Relaxed point defects in HgBeS2 (I-42d)

Each is one defect in a periodic cell, named by the atoms that it adds and removes. Nearby atoms may have rearranged, and its site needn't be the most stable one. Unless it was free, the lattice is the bulk crystal's, which may come from another functional.

One interstitial Ag atom (AgBe16Hg16S32), relaxed in r2SCAN with the lattice free:
65
Lattice="-11.1116 -0.0076 0.0079 -0.0076 -11.0745 0.0033 16.6484 -16.6031 10.1994" pbc="T T T"
Hg -5.463 -11.079 0.025
Hg -5.661 -5.504 0.037
S -7.497 -12.263 1.056
S -3.627 -4.335 1.063
S -1.724 -12.426 1.243
S 1.737 -9.613 1.215
S -1.704 -6.964 1.217
S -3.752 -9.66 1.266
S -7.344 -6.936 1.276
S 1.782 -4.147 1.251
Hg 0.023 -13.835 2.53
Be 2.708 -10.983 2.476
Hg 0.022 -8.281 2.529
Be -2.701 -5.603 2.477
Ag -3.848 -13.629 2.576
Be -2.695 -10.949 2.585
Hg -5.544 -8.297 2.559
Be 2.718 -5.598 2.559
Hg -6.462 -13.768 2.771
S -1.364 -15.619 3.788
S 1.386 -12.045 3.788
S 4.153 -10.053 3.766
S -1.308 -9.985 3.827
S 1.354 -6.579 3.829
S -4.138 -6.537 3.779
S 3.965 -15.813 4.003
S -3.943 -11.814 4.05
Hg -2.774 -19.356 5.101
Be 5.565 -16.651 5.08
Be -0.01 -16.62 5.087
Be 0.027 -11.043 5.085
Be 5.527 -11.013 5.083
Hg 2.775 -8.32 5.093
Hg 2.687 -13.771 5.233
Hg 8.415 -13.916 5.268
S 4.543 -12.425 6.348
S 1.017 -20.762 6.388
S 6.554 -20.713 6.352
S 4.544 -18.018 6.354
S 10.097 -17.971 6.374
S 0.981 -15.231 6.392
S 6.557 -15.24 6.355
S 10.134 -12.423 6.375
Hg 8.316 -22.106 7.599
Be 5.552 -19.367 7.604
Be 11.11 -19.362 7.633
Hg 2.787 -16.631 7.612
Be 5.553 -13.824 7.604
Hg 2.754 -22.154 7.705
Hg 8.358 -16.594 7.695
Be 11.115 -13.817 7.662
S 6.949 -23.89 8.863
S 12.467 -23.879 8.94
S 4.216 -20.389 8.865
S 9.695 -20.348 8.898
S 6.899 -18.355 8.862
S 12.517 -18.373 8.905
S 4.147 -14.83 8.856
S 9.742 -14.832 8.925
Be 8.259 -19.351 10.123
Be 13.956 -19.398 10.104
Hg 5.564 -16.557 10.129
Be 8.323 -24.889 10.153
Be 13.885 -24.901 10.152
Hg 5.568 -22.152 10.17

Li in place of one Be atom (Be11Hg12LiS24, charge +1), relaxed in r2SCAN:
48
Lattice="2.7405 -8.2216 -5.1142 2.7405 8.2216 -5.1142 8.2216 -2.7405 5.1142" pbc="T T T"
Hg 5.452 -2.785 -7.757
S 4.624 0.692 -6.78
S 6.32 -0.593 -6.75
S 4.104 -4.454 -6.449
Be 5.508 -5.424 -5.208
Be 5.462 5.483 -5.105
Hg 8.301 2.726 -4.986
Hg 2.598 2.948 -4.838
Hg 8.384 -2.94 -4.671
Li 5.409 0.02 -4.724
S 4.466 -6.736 -3.997
S 11.957 -4.184 -3.99
S 6.446 -4.124 -3.796
S 10.033 -1.345 -3.768
S 4.527 4.089 -3.815
S 4.35 -1.577 -3.652
S 6.618 1.503 -3.644
Be 5.355 -8.063 -2.705
Hg 2.816 -5.263 -2.691
Be 11.092 -2.871 -2.68
Hg 8.231 -5.571 -2.486
Hg 8.152 -0.072 -2.466
Hg 2.801 -0.026 -2.46
Be 5.544 2.774 -2.468
Be 5.419 -2.819 -2.437
S 9.578 -9.179 -1.322
S 6.753 -7.259 -1.287
S 9.664 -3.735 -1.33
S 1.356 -1.782 -1.257
S 9.586 1.716 -1.322
S 4.148 1.772 -1.267
S 6.832 -1.801 -1.218
S 6.856 3.829 -1.248
S 4.124 -3.808 -1.145
Be 8.183 -8.237 -0.054
Be 8.198 2.701 -0.089
Hg 10.94 -5.495 -0.001
Be 8.277 -2.766 -0.031
Hg 5.433 -0.045 0.045
S 9.152 -6.862 1.244
S 7.218 1.354 1.233
S 7.287 -4.069 1.308
S 3.634 -1.354 1.324
S 9.27 -1.414 1.291
Hg 5.476 -2.7 2.53
Be 8.218 0.004 2.518
Be 8.227 -5.482 2.559
Hg 8.209 -2.718 5.001

Li in place of one Be atom (Be11Hg12LiS24, charge +3), loosely relaxed in r2SCAN:
48
Lattice="2.7405 -8.2216 -5.1142 2.7405 8.2216 -5.1142 8.2216 -2.7405 5.1142" pbc="T T T"
Be 8.265 -0.222 -7.679
Hg 5.502 -2.712 -7.603
S 6.959 -1.125 -6.404
S 4.111 -4.524 -6.338
S 4.042 1.005 -6.22
Li 6.506 1.138 -6.172
Hg 8.307 -2.77 -5.153
Be 10.97 -0.135 -5.069
Hg 2.717 8.067 -5.057
Be 5.423 -5.537 -4.989
Be 5.499 5.379 -5.046
S 4.563 0 -4.433
S 11.921 -4.196 -3.782
S 6.408 -4.073 -3.817
S 4.433 4.073 -3.802
S 4.442 -6.948 -3.739
S 10.011 -1.465 -3.748
S 6.143 1.163 -3.727
Hg 2.84 -5.224 -2.936
Hg 8.178 -5.507 -2.724
Hg 8.252 -0.109 -2.577
Be 10.931 -2.873 -2.485
Be 5.319 2.713 -2.483
Be 10.958 2.746 -2.505
Hg 8.136 5.458 -2.41
Hg 2.521 0.142 -2.349
Be 5.703 -3.158 -2.167
S 9.475 1.759 -1.356
S 6.879 -7.362 -1.281
S 1.454 -1.832 -1.28
S 6.798 3.633 -1.278
S 9.615 -9.306 -1.207
S 9.522 -3.757 -1.215
S 6.838 -1.776 -1.238
S 4.039 1.724 -1.153
S 4.15 -3.966 -1.136
Hg 10.73 -5.665 -0.374
Hg 5.99 -5.464 -0.041
Hg 10.841 0.191 0.004
Be 8.163 2.695 0.02
Be 8.211 -2.703 0.087
Hg 5.461 -0.036 0.052
S 3.786 -1.459 1.243
S 9.12 -6.885 1.296
S 9.198 -1.302 1.267
S 7.199 1.314 1.309
S 7.27 -4.027 1.419
Be 8.184 -0.054 2.608

Li in place of one Be atom (Be11Hg12LiS24, charge +2, atomic moments summing to 0.7 μB), relaxed in r2SCAN:
48
Lattice="2.7405 -8.2216 -5.1142 2.7405 8.2216 -5.1142 8.2216 -2.7405 5.1142" pbc="T T T"
Be 8.316 -0.133 -7.685
Hg 5.504 -2.776 -7.625
S 6.991 -1.141 -6.492
S 4.081 -4.497 -6.362
S 3.812 0.793 -6.166
Li 6.11 0.819 -5.784
Be 5.447 -5.524 -5.092
Hg 8.279 -2.705 -5.076
Be 10.976 -0.055 -5.105
Hg 2.658 2.869 -4.943
Hg 8.324 2.637 -4.839
S 4.141 -0.619 -4.696
S 6.423 -4.081 -3.863
S 4.496 -6.94 -3.817
S 11.945 -4.161 -3.779
S 10.011 -1.377 -3.75
S 4.529 4.092 -3.827
S 6.522 1.392 -3.6
Hg 2.93 -5.259 -2.93
Hg 8.105 -5.626 -2.645
Be 10.829 -2.874 -2.555
Hg 2.727 0.033 -2.566
Hg 8.288 -0.015 -2.513
Be 5.489 2.788 -2.466
Be 11.005 2.759 -2.489
Hg 8.217 5.467 -2.473
Be 5.746 -3.161 -2.197
S 9.374 -3.779 -1.353
S 6.841 -1.757 -1.252
S 1.477 -1.747 -1.294
S 4.077 1.752 -1.265
S 9.607 -9.259 -1.221
S 6.834 -7.281 -1.23
S 4.15 -3.867 -1.201
S 9.614 1.779 -1.24
S 6.857 3.75 -1.188
Hg 10.814 -5.493 -0.253
Be 2.789 -2.767 0.017
Be 8.177 -2.73 0.045
Hg 5.464 0.029 -0.013
Be 8.223 2.727 0.041
Hg 10.944 5.369 0.016
S 3.832 -1.412 1.233
S 9.198 -6.859 1.296
S 9.159 -1.352 1.295
S 7.211 1.337 1.284
S 7.267 -4.097 1.362
Be 8.172 -0.027 2.589

Li in place of one Be atom (Be23Hg24LiS48, charge -1), relaxed in r2SCAN:
96
Lattice="8.2216 8.2216 5.1142 8.2216 -8.2216 -5.1142 -5.4811 5.4811 -10.2283" pbc="T T T"
Hg 2.739 -0.032 -12.76
S 4.224 -3.795 -11.64
S -1.379 1.742 -11.536
S 4.11 1.732 -11.522
Li 2.74 -2.74 -10.234
Hg 5.464 -0.004 -10.175
Be 2.731 2.712 -10.234
Be 8.218 2.741 -10.243
Hg 5.44 5.393 -10.219
Hg 10.955 5.485 -10.202
S 7.239 1.377 -8.954
S -1.686 4.095 -9.032
S 9.189 4.116 -8.971
S -3.715 6.842 -8.974
S 7.153 6.847 -9.021
S 1.737 1.355 -8.95
S 3.707 4.064 -8.922
S 1.733 6.842 -8.929
S 3.786 -1.256 -8.822
Hg 5.458 -2.73 -7.685
Be 8.218 0.008 -7.662
Hg -0.014 2.722 -7.688
Hg 10.962 2.763 -7.659
Be -2.682 5.429 -7.749
Be 2.729 5.464 -7.662
Be 8.157 5.526 -7.738
Hg -0.021 8.215 -7.651
Hg 5.472 8.215 -7.678
Be 2.779 0.06 -7.605
Hg 5.503 2.721 -7.644
S 9.47 6.531 -6.519
S 6.84 -6.475 -6.39
S 1.375 -0.973 -6.37
S 6.855 -0.975 -6.376
S 9.593 1.006 -6.404
S 1.345 4.481 -6.388
S 6.853 4.49 -6.396
S -1.387 6.469 -6.399
S 4.107 6.463 -6.394
S 1.369 9.958 -6.395
S 4.105 1.061 -6.315
Hg 8.213 8.209 -5.155
Hg 8.19 -2.75 -5.111
Be 5.48 0.008 -5.098
Be 10.956 0.007 -5.119
Hg 8.221 2.739 -5.071
Hg 2.708 2.786 -5.063
Be -0.022 5.482 -5.114
Be 5.488 5.479 -5.113
Hg 2.749 8.219 -5.104
Be 5.483 10.947 -5.145
S 6.457 -4.12 -3.853
S 9.959 -1.378 -3.853
S 4.499 9.583 -3.857
S 4.476 -1.374 -3.844
S 0.976 1.373 -3.818
S 6.46 1.37 -3.818
S 11.943 1.367 -3.829
S -1.01 4.114 -3.825
S 4.493 4.127 -3.815
S 6.481 6.846 -3.827
S 0.983 6.854 -3.837
S 9.903 3.995 -3.72
Be 5.474 -2.753 -2.582
Be 10.951 -2.754 -2.573
Hg 2.731 -0.015 -2.562
Hg 8.215 -0.005 -2.579
Hg 13.694 0.01 -2.566
Be -0.018 2.746 -2.552
Hg 8.245 5.48 -2.58
Be 5.486 8.222 -2.567
Be 5.48 2.746 -2.539
Be 10.901 2.678 -2.497
Hg 2.729 5.495 -2.55
S 6.858 -1.774 -1.304
S 12.327 -1.764 -1.302
S 4.103 1.741 -1.289
S 1.362 3.739 -1.282
S 6.842 3.727 -1.258
S 12.31 3.719 -1.284
S 4.112 7.235 -1.279
S 6.851 9.204 -1.274
S 9.561 1.683 -1.217
Hg 5.529 0.011 -0.05
Be 2.736 2.736 -0.013
Be 8.2 2.728 0.02
Be 13.678 2.745 -0.016
Hg 5.483 5.48 -0.015
Hg 10.954 5.469 -0.025
Be 8.218 8.222 0.008
Hg 5.464 10.975 -0.035
S 3.731 4.104 1.268
S 9.202 4.107 1.28
S 7.219 6.851 1.281
Be 8.214 5.478 2.554
S 9.577 6.472 3.833
